Relaxed structures: BaLa5S8

One point defect at a time was put into BaLa5S8: La vacancy (site 1 of 2); Ba-on-La antisite (site 1 of 2). The perfect cell has 28 atoms. Its lattice was held, and the atoms relaxed.

A neutral La vacancy (site 1 of 2) in BaLa5S8 (I-4), 28-atom cell, relaxed in r2SCAN:
{"group": "P-4", "cell": {"a": 8.878, "c": 8.816}, "sites": [["Ba", "2g", 0, 0.5, 0.2588], ["La", "1b", 0, 0, 0.5], ["La", "4h", 0.1366, 0.7442, 0.8835], ["La", "4h", 0.2587, 0.3748, 0.639], ["S", "4h", 0.0689, 0.6824, 0.565], ["S", "4h", 0.0756, 0.835, 0.1973], ["S", "4h", 0.166, 0.4204, 0.9462], ["S", "4h", 0.3297, 0.4167, 0.3207]]}

A neutral La vacancy (site 1 of 2) in BaLa5S8 (I-4), 28-atom cell, relaxed in PBEsol:
{"group": "P-4", "cell": {"a": 8.719, "c": 8.675}, "sites": [["Ba", "2g", 0, 0.5, 0.2571], ["La", "1b", 0, 0, 0.5], ["La", "4h", 0.1367, 0.7444, 0.8831], ["La", "4h", 0.2568, 0.3741, 0.6367], ["S", "4h", 0.0741, 0.6792, 0.5617], ["S", "4h", 0.0781, 0.8386, 0.1999], ["S", "4h", 0.1641, 0.4178, 0.947], ["S", "4h", 0.3322, 0.4158, 0.3165]]}

A neutral La vacancy (site 1 of 2) in BaLa5S8 (I-4), 28-atom cell, relaxed in r2SCAN+D4:
{"group": "P-4", "cell": {"a": 8.846, "c": 8.783}, "sites": [["Ba", "2g", 0, 0.5, 0.2586], ["La", "1b", 0, 0, 0.5], ["La", "4h", 0.1366, 0.7444, 0.8832], ["La", "4h", 0.2585, 0.3747, 0.6382], ["S", "4h", 0.0699, 0.6817, 0.5643], ["S", "4h", 0.0763, 0.8356, 0.1977], ["S", "4h", 0.165, 0.4202, 0.9461], ["S", "4h", 0.3302, 0.4169, 0.3195]]}

A neutral Ba-on-La antisite (site 1 of 2) in BaLa5S8 (I-4), 28-atom cell, relaxed in r2SCAN:
{"group": "P-4", "cell": {"a": 8.878, "c": 8.816}, "sites": [["Ba", "1c", 0.5, 0.5, 0], ["Ba", "2g", 0, 0.5, 0.2508], ["La", "1b", 0, 0, 0.5], ["La", "4h", 0.1263, 0.7502, 0.8773], ["La", "4h", 0.2514, 0.3712, 0.6254], ["S", "4h", 0.0715, 0.6813, 0.5593], ["S", "4h", 0.0757, 0.8347, 0.1979], ["S", "4h", 0.1683, 0.4198, 0.9396], ["S", "4h", 0.3307, 0.4204, 0.3115]]}

A neutral Ba-on-La antisite (site 1 of 2) in BaLa5S8 (I-4), 28-atom cell, relaxed in PBEsol:
{"group": "P-4", "cell": {"a": 8.719, "c": 8.675}, "sites": [["Ba", "1c", 0.5, 0.5, 0], ["Ba", "2g", 0, 0.5, 0.2509], ["La", "1b", 0, 0, 0.5], ["La", "4h", 0.128, 0.7504, 0.8776], ["La", "4h", 0.2504, 0.3715, 0.6251], ["S", "4h", 0.0754, 0.6786, 0.5572], ["S", "4h", 0.0782, 0.837, 0.2008], ["S", "4h", 0.1662, 0.4177, 0.9419], ["S", "4h", 0.3326, 0.4189, 0.3089]]}

A neutral Ba-on-La antisite (site 1 of 2) in BaLa5S8 (I-4), 28-atom cell, relaxed in r2SCAN+D4:
{"group": "P-4", "cell": {"a": 8.846, "c": 8.783}, "sites": [["Ba", "1c", 0.5, 0.5, 0], ["Ba", "2g", 0, 0.5, 0.2508], ["La", "1b", 0, 0, 0.5], ["La", "4h", 0.1268, 0.7502, 0.8774], ["La", "4h", 0.2512, 0.3711, 0.6254], ["S", "4h", 0.0721, 0.6808, 0.5589], ["S", "4h", 0.0761, 0.835, 0.1984], ["S", "4h", 0.168, 0.4195, 0.9401], ["S", "4h", 0.3309, 0.4202, 0.3109]]}
